Relaxed surfaces of Sr2LuCu4O8 (Cmmm)

Miller indices refer to the conventional cell with roughly a = 3.9 Å, b = 26.6 Å, c = 3.7 Å. A slab's termination, or an adsorbate's site, needn't be the most stable one. Unless it was free, the lattice is the bulk crystal's, which may come from another functional.

A (010) slab (8 Cu, 2 Lu, 16 O and 4 Sr atoms), relaxed in RPBE with the first 8 atoms held:
30
Lattice="5.4403 0 0 -0.1702 5.4376 0 0 0 27.0069" pbc="T T F"
O 2.72 0 11.704
O -0.085 2.719 11.704
Cu 1.317 1.359 11.808
Cu 3.952 4.078 11.808
O 1.318 1.359 13.673
O 3.953 4.078 13.673
Sr 4.038 1.36 13.889
Sr 1.232 4.078 13.889
O 2.72 0.001 7.84
O 5.355 2.719 7.84
Sr 0 0 8.059
Sr 2.635 2.719 8.059
Cu 2.72 0 9.772
Cu -0.085 2.719 9.772
O 1.317 1.36 9.857
O 3.952 4.078 9.857
Cu 1.317 1.36 15.853
Cu 3.952 4.078 15.853
O 0 0 16.148
O 2.72 0 16.074
O -0.085 2.719 16.074
O 2.635 2.719 16.148
Lu 4.038 1.359 17.658
Lu 1.233 4.078 17.658
O 2.721 0 18.937
O -0.085 2.718 18.937
O 2.636 2.718 18.906
O -0.17 5.437 18.906
Cu 1.318 1.359 19.293
Cu 3.953 4.078 19.293

A (010) slab (8 Cu, 2 Lu, 16 O and 4 Sr atoms), relaxed in RPBE with the first 12 atoms held:
30
Lattice="5.4403 0 0 -0.1702 5.4376 0 0 0 27.0069" pbc="T T F"
O 2.72 0.001 6.59
O 5.355 2.719 6.59
Sr 0 0 6.809
Sr 2.635 2.719 6.809
Cu 2.72 0 8.522
Cu -0.085 2.719 8.522
O 1.317 1.36 8.607
O 3.952 4.078 8.607
O 2.72 0 10.454
O -0.085 2.719 10.454
Cu 1.317 1.359 10.558
Cu 3.952 4.078 10.558
O 1.318 1.359 12.414
O 3.953 4.078 12.414
Sr 4.038 1.36 12.749
Sr 1.232 4.078 12.749
Cu 1.317 1.36 14.645
Cu 3.952 4.078 14.645
O 0 0 14.92
O 2.72 0 14.854
O -0.085 2.719 14.854
O 2.635 2.719 14.92
Lu 4.038 1.359 16.456
Lu 1.233 4.078 16.456
O 2.721 0 17.725
O -0.085 2.718 17.725
O 2.636 2.718 17.692
O -0.17 5.437 17.692
Cu 1.318 1.359 18.08
Cu 3.953 4.078 18.08

A (010) slab (8 Cu, 2 Lu, 16 O and 4 Sr atoms), relaxed in RPBE with the first 18 atoms held:
30
Lattice="5.4403 0 0 -0.1702 5.4376 0 0 0 27.0069" pbc="T T F"
Cu 1.318 1.359 6.464
Cu 3.953 4.078 6.464
O 2.721 0 6.82
O -0.085 2.718 6.82
O 2.636 2.718 6.851
O -0.17 5.437 6.851
Lu 4.038 1.359 8.099
Lu 1.233 4.078 8.099
O 0 0 9.609
O 2.635 2.719 9.609
O 2.72 0 9.683
O -0.085 2.719 9.683
Cu 1.317 1.36 9.904
Cu 3.952 4.078 9.904
Sr 4.038 1.36 11.868
Sr 1.232 4.078 11.868
O 1.318 1.359 12.084
O 3.953 4.078 12.084
Cu 1.317 1.359 13.95
Cu 3.952 4.078 13.95
O 2.72 0 14.087
O -0.085 2.719 14.087
O 1.317 1.36 15.909
O 3.952 4.078 15.909
Cu 2.72 0 16.008
Cu -0.085 2.719 16.008
Sr 0 0 17.713
Sr 2.635 2.719 17.713
O 2.72 0.001 17.935
O 5.355 2.719 17.935

A (010) slab with O added as an adsorbate (16 Cu, 4 Lu, 33 O and 8 Sr atoms), relaxed in RPBE with the first 36 atoms held:
61
Lattice="5.27 5.4376 0 -5.6105 5.4376 0 0 0 27.0069" pbc="T T F"
Cu -1.487 4.078 6.464
Cu -4.292 6.796 6.464
Cu 1.148 6.796 6.464
Cu -1.657 9.515 6.464
O -0.085 2.718 6.82
O -2.89 5.437 6.82
O 2.55 5.437 6.82
O -0.255 8.156 6.82
O -2.805 2.718 6.851
O -5.61 5.437 6.851
O -0.17 5.437 6.851
O -2.975 8.156 6.851
Lu -1.402 1.359 8.099
Lu -4.207 4.078 8.099
Lu 1.233 4.078 8.099
Lu -1.572 6.796 8.099
O 0 0 9.609
O -2.806 2.719 9.609
O 2.635 2.719 9.609
O -0.171 5.438 9.609
O -0.085 2.719 9.683
O -2.891 5.438 9.683
O 2.55 5.438 9.683
O -0.256 8.157 9.683
Cu 1.317 1.36 9.904
Cu -1.488 4.078 9.904
Cu 3.952 4.078 9.904
Cu 1.147 6.797 9.904
Sr -1.403 1.36 11.868
Sr -4.208 4.078 11.868
Sr 1.232 4.078 11.868
Sr -1.573 6.797 11.868
O 1.318 1.359 12.084
O -1.488 4.078 12.084
O 3.953 4.078 12.084
O 1.147 6.797 12.084
Cu 1.315 1.362 13.946
O -0.091 2.725 14.029
Cu -1.492 4.083 13.963
Cu 1.152 6.792 13.953
Cu -1.654 9.512 13.95
O -2.891 5.438 14.083
O 2.553 5.435 14.077
O -0.249 8.15 14.071
O 1.307 1.369 15.901
O 1.157 6.787 15.908
O -1.653 9.511 15.906
Cu -0.095 2.728 15.951
O -1.491 4.082 15.954
Cu -2.902 5.449 15.999
Cu 2.551 5.436 15.996
Cu -0.242 8.144 15.988
Sr -2.902 8.154 17.722
Sr -0.336 10.802 17.722
Sr -0.196 5.468 17.799
Sr 2.434 8.181 17.799
O 0.107 2.533 17.931
O 2.565 5.423 17.908
O -2.953 5.498 17.899
O -0.256 8.157 17.929
O -0.682 3.298 18.946

A (010) slab (16 Cu, 4 Lu, 32 O and 8 Sr atoms), relaxed in RPBE with the first 36 atoms held:
60
Lattice="5.27 5.4376 0 -5.6105 5.4376 0 0 0 27.0069" pbc="T T F"
Cu -1.487 4.078 6.464
Cu -4.292 6.796 6.464
Cu 1.148 6.796 6.464
Cu -1.657 9.515 6.464
O -0.085 2.718 6.82
O -2.89 5.437 6.82
O 2.55 5.437 6.82
O -0.255 8.156 6.82
O -2.805 2.718 6.851
O -5.61 5.437 6.851
O -0.17 5.437 6.851
O -2.975 8.156 6.851
Lu -1.402 1.359 8.099
Lu -4.207 4.078 8.099
Lu 1.233 4.078 8.099
Lu -1.572 6.796 8.099
O 0 0 9.609
O -2.806 2.719 9.609
O 2.635 2.719 9.609
O -0.171 5.438 9.609
O -0.085 2.719 9.683
O -2.891 5.438 9.683
O 2.55 5.438 9.683
O -0.256 8.157 9.683
Cu 1.317 1.36 9.904
Cu -1.488 4.078 9.904
Cu 3.952 4.078 9.904
Cu 1.147 6.797 9.904
Sr -1.403 1.36 11.868
Sr -4.208 4.078 11.868
Sr 1.232 4.078 11.868
Sr -1.573 6.797 11.868
O 1.318 1.359 12.084
O -1.488 4.078 12.084
O 3.953 4.078 12.084
O 1.147 6.797 12.084
Cu -1.487 4.077 13.952
Cu 3.953 4.078 13.952
Cu -4.292 6.796 13.952
Cu 1.147 6.797 13.952
O -0.084 2.718 14.077
O -2.89 5.437 14.076
O 2.55 5.437 14.076
O -0.255 8.156 14.077
O -1.487 4.077 15.912
O 3.952 4.079 15.912
O -4.291 6.795 15.912
O 1.148 6.796 15.913
Cu -0.084 2.717 15.996
Cu -2.889 5.437 15.995
Cu 2.55 5.437 15.995
Cu -0.255 8.156 15.996
Sr 0.001 0.001 17.705
Sr 2.634 2.718 17.705
Sr -0.169 5.439 17.704
Sr 2.464 8.156 17.704
O -0.081 2.715 17.923
O -2.889 5.436 17.923
O 2.55 5.437 17.924
O -0.254 8.155 17.924

A (010) slab with O2H added as an adsorbate (16 Cu, 1 H, 4 Lu, 34 O and 8 Sr atoms), relaxed in RPBE with the first 36 atoms held:
63
Lattice="5.27 5.4376 0 -5.6105 5.4376 0 0 0 27.0069" pbc="T T F"
Cu -1.487 4.078 6.464
Cu -4.292 6.796 6.464
Cu 1.148 6.796 6.464
Cu -1.657 9.515 6.464
O -0.085 2.718 6.82
O -2.89 5.437 6.82
O 2.55 5.437 6.82
O -0.255 8.156 6.82
O -2.805 2.718 6.851
O -5.61 5.437 6.851
O -0.17 5.437 6.851
O -2.975 8.156 6.851
Lu -1.402 1.359 8.099
Lu -4.207 4.078 8.099
Lu 1.233 4.078 8.099
Lu -1.572 6.796 8.099
O 0 0 9.609
O -2.806 2.719 9.609
O 2.635 2.719 9.609
O -0.171 5.438 9.609
O -0.085 2.719 9.683
O -2.891 5.438 9.683
O 2.55 5.438 9.683
O -0.256 8.157 9.683
Cu 1.317 1.36 9.904
Cu -1.488 4.078 9.904
Cu 3.952 4.078 9.904
Cu 1.147 6.797 9.904
Sr -1.403 1.36 11.868
Sr -4.208 4.078 11.868
Sr 1.232 4.078 11.868
Sr -1.573 6.797 11.868
O 1.318 1.359 12.084
O -1.488 4.078 12.084
O 3.953 4.078 12.084
O 1.147 6.797 12.084
Cu 1.081 6.73 13.922
Cu 1.266 1.307 13.96
Cu -1.57 3.994 13.954
Cu 3.894 4.023 13.961
O 2.436 5.308 14.05
O -0.389 8.039 14.03
O -0.213 2.579 14.084
O -3.033 5.3 14.087
O 0.969 6.622 15.818
O 1.216 1.257 15.899
O -1.694 3.866 15.888
O 3.819 3.942 15.933
Cu -0.458 7.938 15.933
Cu -0.279 2.488 16.004
Cu -3.118 5.237 16.008
Cu 2.321 5.215 15.955
Sr -0.444 5.184 17.745
Sr 2.221 7.915 17.735
O 2.069 5.196 17.828
O -0.446 7.758 17.784
O -0.392 2.441 17.884
O -3.15 5.134 17.905
Sr -3.018 8.079 17.991
Sr -0.491 10.668 18.077
H 2.687 5.322 19.381
O -1.701 9.351 19.764
O 3.353 5.246 20.13
